Relaxed structures from a DFT study of one NO molecule in amorphous Si4O5N2

They can include metastable forms, forms that only their symmetry keeps from distorting, and reference structures, such as a clean host or a free molecule. Many lattices were held, and may come from another functional. Learned potentials proposed many of the starting structures, and made any amorphous part.

A cell of the film with one added NO (21 N, 51 O and 40 Si atoms, net moment 1 μB), relaxed in r2SCAN+rVV10:
112
Lattice="11.6314 -0.2561 0.1706 -0.2457 10.8403 -0.216 0.1691 -0.2202 11.2723" pbc="T T T"
Si 8.271 3.298 0.122
O 3.536 6.311 0.151
O 6.783 9.874 0.189
N 11.222 9.07 0.455
N 8.331 8.072 0.639
O 0.531 5.437 0.675
O 5.246 1.019 0.848
N 11.014 5.381 0.809
O 7.916 4.717 0.859
O 2.018 8.179 0.866
O 10.798 0.744 0.954
O 5.405 4.917 1.022
N 2.612 1.91 1.248
O 8.933 2.393 1.299
Si 9.833 8.479 1.327
Si 3.027 7.08 1.497
Si 0.623 8.696 1.516
Si 7.581 9.435 1.568
Si 4.081 1.373 1.927
O 0.076 3.051 1.853
Si 6.746 4.988 1.923
Si 10.345 1.884 1.972
N 10.859 7.464 2.261
N 9.065 9.705 2.348
Si 1.54 2.607 2.439
O 4.322 7.573 2.381
O 2.134 6.352 2.619
O 6.703 6.441 2.633
O 6.43 9.663 2.669
O 4.532 2.63 2.831
N 1.079 9.563 2.876
O 3.762 0.133 2.968
O 6.805 3.871 3.088
O 2.035 3.904 3.291
Si 5.363 6.909 3.436
N 1.407 1.376 3.622
N 10.156 1.354 3.578
Si 2.345 -0.069 3.747
O 6.599 1.345 3.651
Si 5.844 2.756 3.744
O 11.468 5.193 3.694
Si 1.463 5.346 3.682
Si 10.682 6.621 3.732
Si 9.594 -0.247 3.994
Si 6.704 -0.176 4.151
O 4.684 5.611 4.193
O 9.135 6.368 4.189
Si 0.341 9.405 4.445
Si 11.539 1.107 4.619
O 5.917 7.858 4.615
N -0.095 7.806 4.753
N 10.735 10.312 4.766
N 7.944 10.535 4.777
O 5.217 10.298 4.888
O 1.716 5.837 5.238
N 1.81 10.103 5.169
N 5.409 3.191 5.348
Si 5.38 4.933 5.513
O 6.875 5.537 5.511
Si 8.45 5.801 5.556
O 0.095 2.328 5.72
Si 5.279 8.878 5.673
O 9.117 4.365 5.864
Si 0.772 6.959 5.969
O 3.793 8.426 5.982
O 9.059 1.867 6.351
Si 8.179 0.538 6.495
Si 2.509 9.266 6.505
O 6.709 1.168 6.7
Si 5.404 2.113 6.706
O 8.749 6.817 6.784
O 4.633 5.375 6.88
O 1.5 8.061 6.894
O 6.122 9.017 7.024
O 4.223 1.042 7.064
Si 9.05 3.312 7.072
O 11.28 6.087 7.111
Si 11.535 1.978 7.493
N 8.307 10.467 7.696
O 11.138 0.41 7.809
Si 10.023 6.887 7.788
O 2.94 9.953 7.939
O 1.315 2.629 8.024
N 10.459 3.232 7.975
O 10.29 8.489 7.993
N 5.341 3.08 8.078
O 7.871 3.733 8.135
Si 9.922 10.089 8.229
Si 4.512 4.567 8.289
Si 6.852 9.718 8.292
Si 4.243 0.29 8.544
O 2.96 4.603 8.687
Si 6.59 3.53 9.143
Si 1.649 3.78 9.129
O 9.787 5.849 9.052
N 5.884 -0.079 9.214
O 7.407 8.475 9.206
Si 10.475 4.356 9.274
O 0.428 4.804 9.375
N 5.598 4.94 9.583
O 10.156 10.268 9.817
N 3.957 1.23 9.971
O 9.637 3.548 10.413
O 1.385 0.354 10.49
Si 5.675 1.101 10.529
N 6.98 2.44 10.469
O 1.882 2.987 10.5
Si 2.492 1.526 10.838
Si 7.261 8.158 10.774
Si 11.326 10.357 10.942
Si 5.245 5.71 11.057
O 6.083 7.101 11.055

A cell of the film with one added NO (21 N, 51 O and 40 Si atoms, net moment 1 μB), relaxed in r2SCAN+rVV10:
112
Lattice="11.6314 -0.2561 0.1706 -0.2457 10.8403 -0.216 0.1691 -0.2202 11.2723" pbc="T T T"
Si 8.263 3.294 0.116
O 3.535 6.324 0.13
O 6.78 9.873 0.182
N 11.225 9.079 0.463
N 0.327 5.602 0.557
N 8.336 8.08 0.646
O 7.904 4.715 0.849
O 10.811 0.764 0.94
O 5.257 1.013 0.853
O 10.829 5.126 0.91
O 2.031 8.212 0.867
O 5.393 4.917 1.02
N 2.626 1.903 1.253
O 8.945 2.405 1.294
Si 9.836 8.497 1.34
Si 3.016 7.083 1.477
Si 0.626 8.701 1.525
Si 7.579 9.447 1.564
Si 4.094 1.367 1.933
O 0.1 3.058 1.853
Si 6.737 4.988 1.917
Si 10.361 1.9 1.965
N 10.854 7.507 2.295
N 9.06 9.738 2.336
Si 1.558 2.606 2.443
O 4.299 7.556 2.387
O 2.094 6.325 2.559
O 6.694 6.441 2.627
O 6.427 9.666 2.666
O 4.538 2.63 2.832
N 1.097 9.56 2.888
O 3.779 0.133 2.98
O 6.806 3.875 3.085
O 2.036 3.904 3.308
Si 5.355 6.903 3.434
N 1.422 1.375 3.624
N 10.17 1.37 3.572
O 6.606 1.347 3.65
Si 5.85 2.758 3.745
O 11.459 5.21 3.694
Si 1.455 5.35 3.673
Si 10.679 6.646 3.747
Si 2.359 -0.071 3.756
Si 9.598 -0.229 3.987
Si 6.71 -0.174 4.149
O 4.683 5.605 4.195
O 9.131 6.383 4.199
Si 0.346 9.413 4.45
Si 11.551 1.113 4.613
O 5.911 7.858 4.606
N -0.097 7.818 4.774
N 10.739 10.321 4.757
N 7.95 10.54 4.773
O 5.228 10.301 4.893
O 1.726 5.857 5.219
N 1.813 10.11 5.181
N 5.416 3.19 5.35
Si 5.379 4.932 5.516
O 6.871 5.547 5.522
Si 8.447 5.803 5.561
O 0.11 2.33 5.717
Si 5.285 8.878 5.671
O 9.107 4.358 5.851
Si 0.781 6.965 5.973
O 3.798 8.43 5.984
O 9.073 1.859 6.35
Si 8.186 0.534 6.494
Si 2.515 9.268 6.512
O 6.72 1.172 6.705
Si 5.409 2.11 6.707
O 8.759 6.804 6.798
O 4.624 5.37 6.88
O 1.512 8.058 6.905
O 6.133 9.008 7.021
O 4.233 1.032 7.064
Si 9.05 3.309 7.061
O 11.296 6.079 7.119
Si 11.54 1.977 7.487
N 8.315 10.46 7.694
O 11.142 0.411 7.806
Si 10.037 6.883 7.793
O 2.946 9.949 7.947
O 1.312 2.63 8.031
N 10.468 3.24 7.956
O 10.302 8.486 7.994
N 5.335 3.076 8.078
O 7.868 3.723 8.124
Si 9.931 10.086 8.227
Si 4.507 4.563 8.29
Si 6.861 9.71 8.291
Si 4.254 0.283 8.547
O 2.953 4.604 8.691
Si 6.588 3.525 9.139
Si 1.652 3.77 9.142
O 9.806 5.849 9.063
N 5.894 -0.087 9.215
O 7.418 8.468 9.206
Si 10.468 4.343 9.264
O 0.418 4.779 9.421
N 5.598 4.938 9.579
O 10.167 10.268 9.815
N 3.968 1.22 9.975
O 9.6 3.537 10.376
O 1.399 0.348 10.489
Si 5.682 1.091 10.531
N 6.975 2.434 10.466
O 1.903 2.978 10.507
Si 2.506 1.515 10.843
Si 7.269 8.156 10.776
Si 11.335 10.359 10.942
Si 5.244 5.711 11.051
O 6.094 7.095 11.055

A cell of the film with one added NO (21 N, 51 O and 40 Si atoms, net moment 1 μB), relaxed in r2SCAN+rVV10:
112
Lattice="11.6314 -0.2561 0.1706 -0.2457 10.8403 -0.216 0.1691 -0.2202 11.2723" pbc="T T T"
Si 8.256 3.3 0.115
O 3.529 6.32 0.164
O 6.83 9.888 0.186
N 11.196 9.011 0.435
N 8.317 8.055 0.672
O 5.291 1.03 0.856
O 7.903 4.682 0.912
O 2.025 8.189 0.862
O 10.816 0.689 0.965
O 5.383 4.902 1.012
N 2.639 1.889 1.219
O 8.973 2.373 1.247
Si 9.828 8.429 1.34
Si 3.011 7.079 1.507
Si 0.603 8.645 1.493
Si 7.607 9.449 1.583
O 0.11 3.029 1.806
Si 4.102 1.35 1.915
Si 10.374 1.861 1.945
Si 6.709 4.967 1.934
N 10.861 7.388 2.224
Si 1.566 2.568 2.417
O 4.286 7.572 2.42
N 9.093 9.658 2.392
O 2.062 6.307 2.552
O 6.681 6.434 2.594
O 6.453 9.756 2.658
N 1.035 9.553 2.844
O 3.774 0.076 2.913
O 4.501 2.588 2.871
O 6.744 3.891 3.131
O 2.034 3.878 3.259
Si 5.38 6.925 3.436
N 10.197 1.333 3.555
N 1.45 1.357 3.647
Si 1.413 5.301 3.635
Si 2.362 -0.122 3.695
O 6.59 1.388 3.728
O 11.415 5.145 3.663
Si 10.659 6.59 3.709
Si 5.797 2.774 3.797
Si 9.637 -0.254 4.015
Si 6.736 -0.138 4.179
O 4.683 5.663 4.231
O 9.103 6.411 4.184
Si 0.354 9.374 4.434
O 6.095 7.888 4.522
Si 11.564 1.138 4.629
N -0.093 7.774 4.728
N 10.79 10.33 4.814
O 5.27 10.273 4.924
N 8.229 -0.25 5.013
N 1.924 9.951 5.105
O 1.67 5.764 5.195
N 5.364 3.228 5.395
Si 5.342 4.972 5.563
O 6.824 5.617 5.6
Si 8.406 5.877 5.563
Si 5.397 8.815 5.629
O 11.604 2.227 5.819
O 9.028 4.416 5.827
O 3.924 8.209 5.755
Si 0.77 6.907 5.937
O 9.039 1.954 6.417
Si 2.701 9.047 6.393
Si 8.188 0.602 6.516
O 6.72 1.232 6.713
N 1.79 0.851 6.767
Si 5.385 2.136 6.75
O 8.766 6.885 6.783
O 1.621 7.941 6.835
O 4.557 5.387 6.917
O 6.165 8.938 7.025
O 4.298 0.979 7.093
Si 8.966 3.426 7.084
O 11.28 6.131 7.134
Si 11.42 2.201 7.435
N 8.304 10.477 7.682
Si 10.043 6.991 7.783
O 3.336 9.633 7.798
O 1.833 0.451 7.876
O 10.963 0.67 7.852
O 1.195 2.96 7.91
O 10.352 8.601 7.904
N 10.388 3.456 7.962
N 5.257 3.092 8.128
O 7.773 3.816 8.126
Si 9.93 10.192 8.206
Si 4.451 4.598 8.337
Si 6.9 9.668 8.282
Si 4.335 0.154 8.524
O 2.92 4.705 8.808
O 9.809 6.014 9.102
N 5.96 -0.13 9.223
Si 6.533 3.551 9.165
Si 1.588 3.873 9.185
O 7.469 8.444 9.214
Si 10.44 4.492 9.323
O 0.367 4.855 9.607
N 5.575 4.971 9.598
O 10.19 10.275 9.795
N 3.98 1.084 9.961
O 1.873 2.871 10.4
O 9.558 3.654 10.398
O 1.42 0.25 10.54
Si 5.704 1.051 10.521
N 6.968 2.441 10.458
Si 2.516 1.444 10.806
Si 7.276 8.158 10.787
Si 11.333 10.304 10.944
Si 5.236 5.731 11.07
O 6.07 7.126 11.069

A cell of the film with one added NO (21 N, 51 O and 40 Si atoms, net moment 1 μB), relaxed in r2SCAN+rVV10:
112
Lattice="11.6314 -0.2561 0.1706 -0.2457 10.8403 -0.216 0.1691 -0.2202 11.2723" pbc="T T T"
O 3.515 6.299 0.13
Si 8.229 3.268 0.156
O 6.771 9.819 0.219
N 11.214 9.054 0.477
N 8.327 8.025 0.665
O 5.235 0.96 0.899
O 7.876 4.701 0.869
O 2.029 8.21 0.863
O 10.746 0.716 0.984
O 5.365 4.885 1.05
N 2.604 1.847 1.296
O 8.892 2.375 1.342
Si 9.832 8.44 1.34
Si 2.992 7.06 1.472
Si 0.615 8.664 1.529
Si 7.574 9.382 1.597
O 0.047 3.04 1.831
Si 6.713 4.966 1.943
Si 4.079 1.339 1.982
Si 10.313 1.869 1.995
N 10.858 7.403 2.241
Si 1.504 2.576 2.433
O 4.253 7.501 2.424
N 9.06 9.664 2.371
O 2.014 6.297 2.491
O 6.662 6.418 2.652
O 6.426 9.606 2.702
O 4.566 2.605 2.855
N 1.054 9.539 2.898
O 3.745 0.121 3.041
O 6.822 3.851 3.106
O 2.001 3.897 3.236
Si 5.319 6.857 3.468
O 6.625 1.297 3.647
N 10.132 1.34 3.607
N 1.355 1.362 3.642
Si 1.414 5.33 3.629
O 11.417 5.148 3.691
Si 10.653 6.589 3.721
Si 2.311 -0.086 3.782
Si 5.887 2.715 3.763
Si 9.581 -0.275 4.009
Si 6.709 -0.218 4.172
O 4.682 5.536 4.224
O 9.111 6.328 4.197
Si 0.309 9.381 4.464
O 5.858 7.818 4.639
Si 11.501 1.09 4.664
N 10.71 10.292 4.793
N 7.943 10.498 4.804
N 11.485 7.527 4.927
O 5.224 10.277 4.916
O 1.712 5.875 5.158
N 1.77 10.09 5.199
N 3.031 2.522 5.278
N 5.512 3.138 5.388
Si 5.404 4.884 5.546
O 6.873 5.539 5.552
Si 8.453 5.767 5.58
Si 5.257 8.855 5.7
O 0.078 2.278 5.79
O 9.092 4.317 5.894
O 2.568 3.342 5.975
Si 0.754 6.939 5.95
O 3.766 8.43 6.014
O 9.071 1.821 6.415
Si 8.195 0.483 6.532
Si 2.476 9.255 6.536
Si 5.422 2.041 6.746
O 6.731 1.111 6.764
O 8.776 6.775 6.808
O 4.619 5.304 6.897
O 1.47 8.036 6.89
O 4.271 0.936 7.115
Si 9.034 3.279 7.117
O 11.3 6.034 7.122
O 6.108 8.968 7.05
Si 11.5 1.935 7.567
N 8.305 10.396 7.723
Si 10.048 6.838 7.813
O 11.117 0.361 7.851
N 10.447 3.22 8.025
O 10.31 8.438 8.031
O 2.894 9.912 7.989
N 5.303 3.019 8.108
O 1.236 2.566 8.185
O 7.838 3.684 8.167
Si 4.469 4.506 8.31
Si 6.846 9.658 8.321
Si 9.915 10.03 8.267
Si 4.242 0.211 8.598
O 2.911 4.574 8.698
O 9.81 5.819 9.09
Si 6.553 3.476 9.172
Si 1.627 3.753 9.231
O 7.406 8.413 9.231
N 5.882 -0.154 9.27
Si 10.465 4.319 9.345
O 0.398 4.753 9.563
N 5.56 4.885 9.602
O 10.132 10.227 9.854
N 3.955 1.158 10.017
O 1.351 0.365 10.524
N 6.95 2.393 10.504
O 9.596 3.523 10.459
Si 5.667 1.033 10.578
O 1.974 2.99 10.591
Si 7.256 8.106 10.8
Si 2.501 1.488 10.882
Si 11.302 10.341 10.975
Si 5.222 5.668 11.07
O 6.082 7.045 11.078

A cell of the film with one added NO (21 N, 51 O and 40 Si atoms, net moment 1 μB), relaxed in r2SCAN+rVV10:
112
Lattice="11.6007 0.2662 -0.1371 0.2662 11.3805 0.1104 -0.1371 0.1104 11.2703" pbc="T T T"
O 8.342 3.083 0.309
N 5.746 4.039 0.458
O 10.581 6.415 0.516
Si 4.741 7.857 0.47
Si 4.124 3.39 0.605
O 5.855 6.695 0.606
O 3.046 4.593 0.67
Si 2.237 5.987 0.845
O 3.298 7.203 0.796
O 10.109 9.195 1.015
Si 4.36 10.639 1.108
Si 7.142 3.501 1.33
O 4.804 9.129 1.457
N 0.141 0.662 1.577
O 5.221 0.176 1.656
O 2.939 11.093 1.722
N 9.03 11.581 1.652
O 4.061 2.557 1.987
Si 11.097 5.984 1.97
Si 10.22 0.919 2.192
O 10.735 4.403 2.194
Si 9.409 10.024 2.226
N 6.677 2.21 2.314
N 1.229 5.937 2.291
O 8.024 4.455 2.359
Si 1.488 0.113 2.589
Si 5.16 1.509 2.562
Si 7.889 1.132 2.8
N 9.391 2.132 3.014
Si 9.411 3.853 2.994
O 10.168 6.836 2.975
O 10.655 10.777 3.216
N 8.704 9.099 3.446
O 1.835 1.272 3.642
O 1.464 10.131 3.585
O 2.155 3.858 3.786
Si 1.764 5.422 3.877
O 4.621 1.109 4.017
O 6.242 8.664 4.017
N 7.517 11.503 4.007
Si 9.7 7.885 4.093
Si 7.333 9.92 4.31
Si 11.732 10.125 4.327
O 9.649 4.421 4.497
O 3.04 6.233 4.49
Si 1.883 2.525 4.67
N 11.219 8.556 4.744
N 5.795 4.152 4.86
N 0.46 5.584 5.049
O 6.818 3.669 5.133
Si 11.066 4.47 5.278
O 8.923 7.158 5.299
N 0.375 2.728 5.427
O 11.628 11.198 5.514
Si 4.241 1.015 5.553
Si 5.869 8.45 5.6
O 4.292 8.215 5.75
N 3.116 2.295 5.879
Si 3.309 6.963 5.934
Si 0.354 7.086 5.939
N 6.749 9.854 6.011
O 3.617 11.071 6.053
O 6.59 7.228 6.433
O 1.854 7.564 6.353
O 5.552 0.972 6.517
Si 8.178 7.192 6.754
N 10.746 4.307 6.962
Si 0.058 2.602 7.137
O 3.937 5.974 7.055
Si 11.659 11.251 7.126
N 11.027 7.173 7.234
Si 6.726 11.088 7.161
O 11.056 1.409 7.449
Si 2.914 2.532 7.574
O 8.74 8.47 7.618
Si 3.102 10.946 7.593
N 8.623 5.845 7.686
O 10.748 10.061 7.706
O 1.547 10.591 7.706
O 8.222 11.566 7.675
Si 10.328 5.667 7.835
O 6.238 4.638 7.866
O 1.397 2.956 7.967
Si 4.682 5.031 8.141
Si 10.312 8.543 8.069
O 3.89 3.642 8.167
O 3.907 9.743 8.284
N 3.143 1.028 8.365
Si 7.649 4.856 8.649
N 6.322 10.65 8.854
O 8.524 3.522 9.005
Si 7.888 11.238 9.265
O 10.759 5.578 9.388
Si 4.891 10.019 9.546
O 4.662 5.68 9.647
N 10.659 8.31 9.759
O 7.747 1.229 9.983
O 8.82 10.169 10.03
Si 2.952 1.068 10.08
O 7.264 5.579 10.073
Si 8.731 2.478 10.244
O 4.959 8.571 10.27
Si 11.173 6.785 10.382
O 1.35 1.045 10.474
O 10.297 2.015 10.474
O 11.319 10.869 10.62
O 3.567 2.445 10.702
Si 10.207 9.682 10.702
N 4.083 11.044 10.702
Si 5.82 5.588 10.809
O 1.154 6.377 10.828
Si -0.103 0.73 11.092

A cell of the film with one added NO (21 N, 51 O and 40 Si atoms, net moment 1 μB), relaxed in r2SCAN+rVV10:
112
Lattice="11.6007 0.2662 -0.1371 0.2662 11.3805 0.1104 -0.1371 0.1104 11.2703" pbc="T T T"
O 8.351 3.076 0.317
N 5.755 4.029 0.462
O 10.587 6.408 0.522
Si 4.748 7.847 0.474
Si 4.133 3.38 0.612
O 5.861 6.684 0.611
O 3.055 4.583 0.677
Si 2.245 5.977 0.849
O 3.305 7.194 0.798
O 10.115 9.188 1.022
Si 4.368 10.628 1.114
Si 7.15 3.491 1.337
O 4.809 9.118 1.463
N 0.15 0.651 1.583
O 5.23 0.165 1.66
O 2.948 11.085 1.728
N 9.037 11.574 1.662
O 4.072 2.548 1.995
Si 11.105 5.977 1.977
Si 10.23 0.911 2.198
O 10.742 4.396 2.2
Si 9.417 10.017 2.234
N 6.685 2.2 2.318
N 1.238 5.928 2.296
O 8.029 4.445 2.369
Si 1.496 0.103 2.594
Si 5.169 1.497 2.568
Si 7.899 1.128 2.813
N 9.404 2.125 3.021
Si 9.419 3.845 3.001
O 10.177 6.831 2.981
O 10.665 10.769 3.223
N 8.713 9.093 3.455
O 1.841 1.263 3.647
O 1.474 10.121 3.591
O 2.162 3.849 3.792
Si 1.772 5.413 3.882
O 4.627 1.093 4.021
O 6.25 8.659 4.023
N 7.526 11.498 4.018
Si 9.71 7.879 4.101
Si 7.342 9.914 4.319
Si 11.742 10.117 4.334
O 9.658 4.422 4.5
O 3.051 6.223 4.493
Si 1.889 2.515 4.675
N 11.229 8.548 4.752
O 6.126 3.856 5.04
N 0.47 5.576 5.056
N 7.122 3.314 5.308
Si 11.075 4.463 5.284
O 8.931 7.151 5.306
N 0.379 2.72 5.432
O 11.64 11.189 5.52
Si 4.245 1.005 5.557
Si 5.877 8.443 5.607
O 4.3 8.206 5.756
N 3.119 2.282 5.885
Si 3.32 6.952 5.937
Si 0.364 7.077 5.946
N 6.757 9.845 6.019
O 3.624 11.06 6.059
O 6.598 7.22 6.44
O 1.865 7.55 6.361
O 5.557 0.963 6.521
Si 8.185 7.184 6.761
N 10.754 4.3 6.967
O 3.956 5.956 7.048
Si 0.063 2.593 7.141
Si 11.668 11.242 7.133
N 11.035 7.164 7.241
Si 6.733 11.08 7.168
O 11.062 1.4 7.454
Si 2.92 2.521 7.579
O 8.748 8.461 7.627
Si 3.11 10.936 7.6
N 8.63 5.835 7.69
O 10.755 10.052 7.711
O 1.554 10.582 7.715
O 8.228 11.561 7.682
Si 10.335 5.659 7.841
O 6.247 4.624 7.875
O 1.403 2.945 7.972
Si 4.692 5.018 8.145
Si 10.32 8.534 8.076
O 3.896 3.632 8.174
O 3.916 9.733 8.29
N 3.151 1.019 8.371
Si 7.659 4.845 8.656
N 6.33 10.643 8.86
O 8.537 3.514 9.013
Si 7.896 11.232 9.271
O 10.764 5.57 9.394
O 4.67 5.67 9.65
Si 4.9 10.01 9.552
N 10.667 8.302 9.765
O 7.756 1.222 9.991
O 8.828 10.161 10.036
Si 2.96 1.058 10.086
O 7.272 5.571 10.079
Si 8.74 2.47 10.252
O 4.97 8.562 10.276
Si 11.179 6.776 10.388
O 1.359 1.035 10.48
O 10.305 2.006 10.482
O 11.327 10.86 10.626
O 3.575 2.434 10.71
Si 10.214 9.674 10.709
N 4.091 11.033 10.708
Si 5.827 5.578 10.813
O 1.161 6.364 10.833
Si -0.094 0.72 11.098

A cell of the film with one added NO (21 N, 51 O and 40 Si atoms, net moment 1 μB), relaxed in r2SCAN+rVV10:
112
Lattice="11.6007 0.2662 -0.1371 0.2662 11.3805 0.1104 -0.1371 0.1104 11.2703" pbc="T T T"
O 8.355 3.07 0.318
N 5.758 4.025 0.468
O 10.593 6.402 0.525
Si 4.753 7.842 0.478
Si 4.137 3.375 0.614
O 5.867 6.681 0.614
O 3.059 4.578 0.679
O 3.31 7.189 0.803
Si 2.25 5.973 0.853
O 10.122 9.181 1.025
Si 4.373 10.624 1.117
Si 7.154 3.486 1.339
O 4.816 9.114 1.465
N 0.154 0.647 1.586
O 5.235 0.161 1.664
O 2.952 11.079 1.731
N 9.043 11.567 1.662
O 4.073 2.541 1.995
Si 11.11 5.971 1.979
Si 10.234 0.906 2.201
O 10.747 4.389 2.202
Si 9.423 10.011 2.236
N 6.689 2.195 2.322
N 1.242 5.923 2.299
O 8.035 4.44 2.37
Si 1.501 0.099 2.598
Si 5.173 1.494 2.571
Si 7.902 1.119 2.81
N 9.405 2.119 3.024
Si 9.424 3.839 3.003
O 10.181 6.823 2.984
O 10.669 10.764 3.226
N 8.718 9.086 3.456
O 1.848 1.259 3.649
O 1.477 10.117 3.595
O 2.168 3.845 3.795
Si 1.777 5.409 3.886
O 4.633 1.088 4.024
O 6.255 8.653 4.026
N 7.533 11.49 4.018
Si 9.714 7.872 4.103
Si 7.347 9.908 4.32
Si 11.745 10.112 4.337
O 9.663 4.409 4.505
O 3.054 6.221 4.497
Si 1.897 2.511 4.678
N 11.233 8.543 4.753
N 5.833 4.074 4.864
N 0.474 5.571 5.058
O 6.867 3.64 5.174
Si 11.079 4.457 5.287
O 8.936 7.144 5.308
N 0.388 2.715 5.436
O 11.642 11.184 5.523
Si 4.252 0.998 5.56
Si 5.882 8.438 5.61
O 4.304 8.202 5.76
N 3.128 2.279 5.887
Si 3.323 6.949 5.942
Si 0.368 7.072 5.948
N 6.763 9.84 6.021
O 3.627 11.056 6.061
O 6.603 7.214 6.441
O 1.868 7.549 6.363
O 5.562 0.957 6.526
Si 8.19 7.178 6.763
N 10.76 4.294 6.971
Si 0.071 2.589 7.145
O 3.954 5.958 7.059
Si 11.673 11.237 7.136
N 11.04 7.159 7.244
Si 6.739 11.074 7.171
O 11.07 1.396 7.458
Si 2.928 2.517 7.581
O 8.753 8.456 7.627
Si 3.115 10.931 7.603
N 8.636 5.831 7.695
O 10.759 10.048 7.715
O 1.559 10.576 7.717
O 8.234 11.554 7.685
Si 10.341 5.654 7.844
O 6.252 4.622 7.874
O 1.411 2.942 7.975
Si 4.696 5.016 8.148
Si 10.325 8.53 8.078
O 3.904 3.627 8.174
O 3.921 9.729 8.292
N 3.156 1.014 8.373
Si 7.663 4.841 8.658
N 6.335 10.637 8.863
O 8.54 3.508 9.015
Si 7.901 11.226 9.274
O 10.771 5.564 9.397
Si 4.904 10.006 9.554
O 4.676 5.665 9.654
N 10.672 8.297 9.768
O 7.761 1.216 9.993
O 8.833 10.156 10.04
Si 2.965 1.054 10.089
O 7.277 5.564 10.082
Si 8.745 2.465 10.254
O 4.973 8.557 10.279
Si 11.185 6.771 10.39
O 1.363 1.031 10.483
O 10.31 2.001 10.484
O 11.332 10.855 10.629
O 3.581 2.431 10.71
Si 10.22 9.669 10.712
N 4.095 11.029 10.711
Si 5.832 5.573 10.817
O 1.167 6.362 10.837
Si -0.089 0.715 11.102

A cell of the film with one added NO (21 N, 51 O and 40 Si atoms, net moment 1 μB), relaxed in r2SCAN+rVV10:
112
Lattice="11.6007 0.2662 -0.1371 0.2662 11.3805 0.1104 -0.1371 0.1104 11.2703" pbc="T T T"
O 8.283 2.991 0.285
N 5.722 4.042 0.527
O 10.593 6.386 0.536
Si 4.756 7.847 0.495
O 5.872 6.688 0.626
Si 4.107 3.38 0.678
O 3.043 4.586 0.75
O 3.31 7.196 0.824
Si 2.244 5.984 0.89
O 10.141 9.167 1.053
Si 4.376 10.623 1.137
Si 7.136 3.465 1.343
O 4.824 9.115 1.485
N 0.152 0.619 1.61
O 5.236 0.165 1.677
N 9.042 11.55 1.682
O 2.956 11.073 1.756
O 4.068 2.533 2.049
Si 11.103 5.964 1.996
Si 10.232 0.886 2.224
O 10.758 4.378 2.22
O 8.055 4.423 2.333
N 1.23 5.936 2.328
Si 9.423 9.995 2.256
N 6.684 2.202 2.37
Si 1.499 0.079 2.621
Si 5.173 1.481 2.609
Si 7.897 1.107 2.823
N 9.402 2.106 3.033
Si 9.425 3.826 3.004
O 10.161 6.806 2.996
O 10.662 10.753 3.259
N 8.708 9.072 3.468
O 1.474 10.09 3.606
O 1.834 1.24 3.676
O 2.145 3.833 3.809
Si 1.759 5.398 3.907
O 6.249 8.631 4.029
N 7.512 11.475 4.019
O 4.617 1.064 4.051
Si 9.698 7.855 4.117
Si 7.333 9.893 4.325
Si 11.747 10.09 4.357
O 9.643 4.391 4.511
O 3.04 6.205 4.519
Si 1.88 2.499 4.697
N 11.215 8.526 4.766
N 0.456 5.555 5.078
Si 11.057 4.441 5.3
O 8.925 7.128 5.325
N 0.368 2.7 5.45
Si 4.242 0.999 5.588
Si 5.869 8.425 5.613
O 11.676 11.153 5.553
O 4.288 8.209 5.752
N 3.115 2.282 5.909
Si 3.302 6.963 5.949
Si 0.35 7.059 5.961
N 6.741 9.829 6.021
O 3.604 11.066 6.092
O 1.846 7.561 6.362
O 5.558 0.943 6.545
O 6.592 7.215 6.459
Si 8.179 7.169 6.78
N 10.732 4.276 6.982
O 3.934 5.995 7.08
Si 0.043 2.57 7.157
Si 6.732 11.056 7.176
Si 11.675 11.221 7.165
N 11.035 7.137 7.261
O 11.038 1.378 7.468
Si 2.903 2.529 7.602
O 8.758 8.443 7.64
Si 3.113 10.946 7.638
N 8.625 5.826 7.722
O 10.765 10.026 7.735
O 8.256 11.482 7.655
O 6.23 4.684 7.839
O 1.559 10.591 7.781
Si 10.328 5.637 7.862
O 1.377 2.916 7.996
Si 10.33 8.508 8.099
O 3.838 3.681 8.183
Si 4.675 5.045 8.16
O 3.939 9.746 8.308
N 3.162 1.034 8.406
Si 7.635 4.828 8.661
N 6.361 10.626 8.878
O 8.52 3.488 9.01
O 5.871 2.405 9.204
Si 7.976 11.121 9.246
O 10.775 5.544 9.411
Si 4.92 10.011 9.575
O 4.663 5.663 9.679
N 10.713 8.28 9.784
O 8.096 1.064 9.958
O 8.782 9.973 10.041
Si 2.942 1.044 10.12
O 7.253 5.517 10.103
N 5.793 1.776 10.186
Si 8.82 2.464 10.247
O 4.973 8.561 10.295
Si 11.197 6.748 10.405
O 1.35 0.969 10.495
O 10.403 2.131 10.541
O 11.22 10.906 10.622
Si 10.207 9.633 10.73
N 4.088 11.024 10.73
O 3.482 2.445 10.78
Si 5.814 5.565 10.846
O 1.175 6.341 10.86
Si -0.103 0.725 11.127
